Relaxed structures from a DFT study of interstitial H in BN (P63/mmc); at the measured lattice

They can include metastable forms, forms that only their symmetry keeps from distorting, and reference structures, such as a clean host or a free molecule. Many lattices were held, and may come from another functional. Learned potentials proposed many of the starting structures, and made any amorphous part.

A supercell with the defect (48 B, 1 H and 48 N atoms, charge +1), relaxed in r2SCAN:
97
Lattice="7.512 0 6.661 -7.512 0 6.661 0 -8.6741 -6.661" pbc="T T T"
N -1.239 -7.953 -5.01
B 0.014 -7.293 -4.969
H 0.018 -5.781 -3.684
B -3.77 -7.946 -1.66
B 3.746 -7.946 -1.659
B -1.268 -7.947 -1.637
B 1.244 -7.947 -1.637
N -2.516 -7.221 -1.647
N -0.011 -7.22 -1.624
N 2.493 -7.221 -1.646
B -2.52 -5.777 -1.637
B -0.013 -5.776 -1.569
B 2.496 -5.777 -1.636
N -1.262 -5.053 -1.624
N 1.239 -5.053 -1.625
B -1.265 -3.602 -1.639
B 1.241 -3.602 -1.639
N -0.011 -2.884 -1.65
B -3.726 -5.052 1.647
B 3.753 -5.052 1.65
N -3.74 -3.611 1.646
N 3.766 -3.611 1.649
N -2.49 -1.445 1.648
N 0.013 -1.447 1.647
N 2.516 -1.445 1.647
B -1.239 -0.736 1.643
B 1.267 -0.737 1.643
N -6.247 -7.953 1.653
N -3.747 -7.946 1.661
N -1.24 -7.95 1.669
N 1.266 -7.95 1.668
N 3.773 -7.947 1.66
B -4.988 -7.229 1.659
B -2.488 -7.226 1.664
B 0.014 -7.227 1.672
B 2.516 -7.226 1.664
B 5.015 -7.229 1.658
N -4.991 -5.777 1.654
N -2.488 -5.781 1.659
N 0.013 -5.782 1.67
N 2.514 -5.781 1.66
N 5.016 -5.777 1.656
B -1.235 -5.058 1.665
B 1.262 -5.058 1.667
B -6.186 -5.021 1.692
B 6.214 -5.022 1.696
N -1.238 -3.614 1.66
N 1.264 -3.614 1.661
B -2.485 -2.89 1.652
B 0.014 -2.895 1.658
B 2.512 -2.89 1.653
B -1.265 -7.945 4.999
B 1.241 -7.945 4.999
N -2.515 -7.221 5.003
N -0.011 -7.22 5.012
N 2.493 -7.221 5.002
B -2.516 -5.776 5.004
B -0.012 -5.775 4.999
B 2.492 -5.776 5.003
N -3.767 -5.053 5.008
N -1.263 -5.052 5.012
N 1.241 -5.053 5.012
N 3.745 -5.053 5.007
B -3.768 -3.606 5.002
B -1.264 -3.605 4.999
B 1.24 -3.605 4.999
B 3.744 -3.606 5.001
N -5.02 -2.884 5.002
N -2.516 -2.884 4.997
N -0.011 -2.884 5
N 2.493 -2.884 4.996
N 4.997 -2.884 5.001
B -5.02 -1.438 4.996
B -2.517 -1.439 4.997
B -0.012 -1.438 5.002
B 2.493 -1.439 4.997
B 4.996 -1.438 4.996
N -3.768 -0.716 4.994
N -1.263 -0.715 5.003
N 1.241 -0.715 5.003
N 3.745 -0.715 4.995
N 6.249 -0.715 4.997
N -1.244 -3.607 8.316
N 1.27 -3.608 8.311
B -2.505 -2.878 8.306
B 0.014 -2.879 8.32
B 2.532 -2.878 8.304
N -2.495 -1.44 8.312
N 0.013 -1.445 8.324
N 2.521 -1.44 8.313
B -3.746 -0.72 8.314
B -1.241 -0.719 8.323
B 1.268 -0.718 8.323
B 3.773 -0.72 8.315
N 0.013 -5.779 8.597
B -0.012 -1.436 11.661
N 1.241 -0.715 11.658

A supercell with the defect (48 B, 1 H and 48 N atoms, charge +1), relaxed in HSE06:
97
Lattice="7.512 0 6.661 -7.512 0 6.661 0 -8.6741 -6.661" pbc="T T T"
N -1.239 -7.954 -5.009
B 0.013 -7.293 -4.97
H 0.017 -5.78 -3.694
B -3.769 -7.946 -1.658
B 3.747 -7.946 -1.658
N -0.01 -2.884 -1.651
B -1.267 -7.947 -1.64
B 1.245 -7.947 -1.639
N -2.515 -7.221 -1.648
N -0.01 -7.22 -1.631
N 2.494 -7.221 -1.648
B -2.519 -5.778 -1.639
B -0.012 -5.776 -1.577
B 2.497 -5.778 -1.639
N -1.261 -5.054 -1.631
N 1.24 -5.054 -1.633
B -1.264 -3.603 -1.641
B 1.242 -3.602 -1.642
B -3.727 -5.051 1.648
N -3.741 -3.611 1.648
N 0.012 -1.447 1.648
N 2.515 -1.445 1.649
B -1.24 -0.736 1.645
B 1.265 -0.736 1.644
N -6.248 -7.954 1.653
N -3.748 -7.946 1.661
N -1.241 -7.95 1.667
N 1.265 -7.95 1.667
N 3.772 -7.946 1.66
B -4.989 -7.229 1.659
B -2.489 -7.225 1.663
B 0.013 -7.227 1.669
B 2.515 -7.226 1.663
B 5.014 -7.229 1.659
N -4.991 -5.777 1.654
N -2.489 -5.781 1.658
N 0.012 -5.782 1.667
N 2.513 -5.781 1.659
N 5.015 -5.777 1.657
B -1.236 -5.058 1.664
B 1.261 -5.058 1.664
B 3.752 -5.052 1.651
B -6.188 -5.021 1.69
B 6.213 -5.021 1.694
N -1.239 -3.614 1.66
N 1.263 -3.614 1.66
N 3.764 -3.611 1.65
B -2.486 -2.89 1.653
B 0.013 -2.895 1.658
B 2.511 -2.89 1.654
N -2.491 -1.445 1.65
B -1.263 -7.945 5.001
B 1.242 -7.945 5.001
N -2.514 -7.221 5.005
N -0.01 -7.221 5.013
N 2.494 -7.221 5.004
B -2.515 -5.776 5.005
B -0.011 -5.776 5
B 2.493 -5.776 5.005
N -3.766 -5.053 5.007
N -1.262 -5.053 5.013
N 1.241 -5.053 5.014
N 3.746 -5.053 5.008
B -3.767 -3.607 5.003
B -1.263 -3.606 5.002
B 1.241 -3.606 5.002
B 3.745 -3.607 5.003
N -5.019 -2.884 5.002
N -2.515 -2.884 4.999
N -0.01 -2.884 5.003
N 2.494 -2.884 5
N 4.998 -2.884 5.002
B -5.019 -1.438 4.998
B -2.516 -1.439 4.999
B -0.011 -1.438 5.004
B 2.494 -1.439 5
B 4.997 -1.438 4.999
N -3.767 -0.716 4.997
N -1.262 -0.715 5.004
N 1.242 -0.715 5.005
N 3.746 -0.716 4.998
N 6.25 -0.715 5
N -1.246 -3.607 8.317
N 1.269 -3.607 8.313
B -2.506 -2.878 8.308
B 0.013 -2.879 8.32
B 2.531 -2.878 8.306
N -2.496 -1.44 8.313
N 0.012 -1.445 8.323
N 2.52 -1.44 8.315
B -3.747 -0.72 8.315
B -1.242 -0.718 8.322
B 1.267 -0.718 8.323
B 3.773 -0.72 8.316
N 0.012 -5.779 8.59
B -0.011 -1.436 11.662
N 1.242 -0.715 11.66

A supercell with the defect (48 B, 1 H and 48 N atoms, charge +1), relaxed in PBEsol:
97
Lattice="7.512 0 6.661 -7.512 0 6.661 0 -8.6741 -6.661" pbc="T T T"
N -1.237 -7.952 -5.004
B 0.015 -7.287 -4.954
H 0.02 -5.78 -3.642
B -3.772 -7.946 -1.659
B 3.744 -7.946 -1.657
N -0.013 -2.884 -1.651
B -1.27 -7.948 -1.639
B 1.242 -7.948 -1.637
N -2.517 -7.222 -1.647
N -0.013 -7.22 -1.627
N 2.492 -7.222 -1.646
B -2.522 -5.778 -1.638
B -0.014 -5.776 -1.573
B 2.495 -5.778 -1.638
N -1.264 -5.053 -1.627
N 1.238 -5.054 -1.63
B -1.267 -3.602 -1.64
B 1.239 -3.602 -1.641
B -3.726 -5.052 1.644
B 3.756 -5.052 1.647
N -3.739 -3.611 1.642
N 3.767 -3.611 1.645
B -2.484 -2.89 1.645
B 2.514 -2.89 1.646
N -2.488 -1.445 1.643
N 0.015 -1.446 1.643
N 2.518 -1.445 1.64
B -1.237 -0.735 1.641
B 1.268 -0.735 1.64
N -6.246 -7.952 1.659
N -3.745 -7.946 1.659
N -1.239 -7.95 1.662
N 1.267 -7.949 1.662
N 3.774 -7.947 1.657
B -4.987 -7.229 1.664
B -2.487 -7.225 1.658
B 0.015 -7.227 1.665
B 2.517 -7.225 1.658
B 5.017 -7.229 1.663
N -4.99 -5.777 1.66
N -2.487 -5.781 1.651
N 0.014 -5.782 1.662
N 2.516 -5.781 1.653
N 5.019 -5.777 1.663
B -1.234 -5.058 1.657
B 1.264 -5.058 1.658
B -6.19 -5.024 1.707
B 6.22 -5.024 1.712
N -1.237 -3.613 1.652
N 1.266 -3.613 1.652
B 0.015 -2.894 1.65
B -1.266 -7.945 5.001
B 1.239 -7.945 5
N -2.516 -7.221 5.005
N -0.013 -7.221 5.011
N 2.491 -7.221 5.003
B -2.517 -5.776 5.005
B -0.014 -5.776 5
B 2.49 -5.776 5.004
N -3.769 -5.053 5.008
N -1.264 -5.053 5.012
N 1.239 -5.053 5.012
N 3.743 -5.053 5.007
B -3.769 -3.607 5.002
B -1.266 -3.606 5.001
B 1.239 -3.606 5.001
B 3.742 -3.607 5.002
N -5.021 -2.884 5.001
N -2.517 -2.884 4.997
N -0.013 -2.884 5.002
N 2.492 -2.884 4.999
N 4.995 -2.884 5.002
B -5.022 -1.438 4.996
B -2.519 -1.439 4.997
B -0.014 -1.439 5.003
B 2.491 -1.439 4.999
B 4.995 -1.438 4.998
N -3.769 -0.716 4.994
N -1.265 -0.716 5.004
N 1.239 -0.716 5.005
N 3.744 -0.716 4.997
N 6.247 -0.715 4.998
N -1.242 -3.608 8.324
N 1.271 -3.608 8.318
B -2.502 -2.879 8.305
B 0.015 -2.879 8.326
B 2.533 -2.879 8.302
N -2.493 -1.44 8.307
N 0.014 -1.445 8.323
N 2.522 -1.44 8.309
B -3.744 -0.72 8.309
B -1.239 -0.718 8.319
B 1.27 -0.718 8.319
B 3.775 -0.72 8.311
N 0.015 -5.779 8.622
B -0.014 -1.436 11.661
N 1.239 -0.715 11.658

A supercell with the defect (48 B, 1 H and 48 N atoms, charge +1), relaxed in RPBE:
97
Lattice="7.512 0 6.661 -7.512 0 6.661 0 -8.6741 -6.661" pbc="T T T"
B 0.013 -7.289 -4.962
H 0.016 -5.78 -3.659
B -3.769 -7.946 -1.663
B 3.746 -7.946 -1.662
N -0.011 -2.884 -1.652
B -1.268 -7.947 -1.637
B 1.244 -7.947 -1.636
N -2.515 -7.221 -1.647
N -0.011 -7.22 -1.618
N 2.494 -7.221 -1.646
B -2.52 -5.777 -1.635
B -0.012 -5.776 -1.565
B 2.497 -5.777 -1.635
N -1.262 -5.053 -1.619
N 1.24 -5.053 -1.621
B -1.265 -3.602 -1.639
B 1.241 -3.602 -1.64
N 6.273 -7.953 1.649
B -3.727 -5.052 1.646
B 3.754 -5.052 1.649
N -3.74 -3.611 1.644
N 3.765 -3.611 1.647
N -2.49 -1.445 1.646
N 0.013 -1.446 1.645
N 2.516 -1.445 1.643
B -1.239 -0.735 1.64
B 1.266 -0.735 1.639
N -6.248 -7.953 1.651
N -3.747 -7.947 1.662
N -1.241 -7.95 1.673
N 1.265 -7.95 1.672
N 3.772 -7.947 1.66
B -4.988 -7.229 1.66
B -2.489 -7.226 1.667
B 0.013 -7.227 1.677
B 2.515 -7.226 1.666
B 5.015 -7.229 1.659
N -4.991 -5.778 1.654
N -2.489 -5.781 1.661
N 0.012 -5.782 1.678
N 2.514 -5.781 1.662
N 5.017 -5.777 1.656
B -1.236 -5.058 1.67
B 1.262 -5.058 1.671
B -6.19 -5.024 1.698
B 6.217 -5.024 1.703
N -1.239 -3.614 1.663
N 1.264 -3.614 1.664
B -2.485 -2.89 1.651
B 0.013 -2.894 1.659
B 2.512 -2.89 1.652
B -1.264 -7.945 4.999
B 1.241 -7.945 4.999
N -2.514 -7.221 5.002
N -0.011 -7.221 5.014
N 2.493 -7.221 5.002
B -2.515 -5.776 5.004
B -0.012 -5.775 5.003
B 2.492 -5.776 5.004
N -3.767 -5.053 5.006
N -1.262 -5.053 5.015
N 1.241 -5.052 5.015
N 3.745 -5.053 5.005
B -3.767 -3.606 4.997
B -1.264 -3.606 4.999
B 1.241 -3.606 4.999
B 3.744 -3.606 4.998
N -5.019 -2.884 4.996
N -2.515 -2.884 4.992
N -0.011 -2.884 4.999
N 2.494 -2.884 4.992
N 4.997 -2.884 4.997
B -5.02 -1.438 4.99
B -2.517 -1.439 4.991
B -0.012 -1.439 4.999
B 2.493 -1.439 4.992
B 4.997 -1.438 4.991
N -3.767 -0.716 4.987
N -1.263 -0.715 5
N 1.241 -0.715 5.001
N 3.746 -0.716 4.988
N 6.249 -0.715 4.993
N -1.244 -3.608 8.315
N 1.269 -3.608 8.309
B -2.505 -2.879 8.303
B 0.013 -2.879 8.319
B 2.531 -2.879 8.3
N -2.495 -1.44 8.309
N 0.012 -1.445 8.324
N 2.52 -1.44 8.31
B -3.746 -0.72 8.312
B -1.241 -0.719 8.323
B 1.268 -0.718 8.323
B 3.773 -0.72 8.313
N 0.013 -5.779 8.617
B -0.012 -1.436 11.657
N 1.241 -0.715 11.654
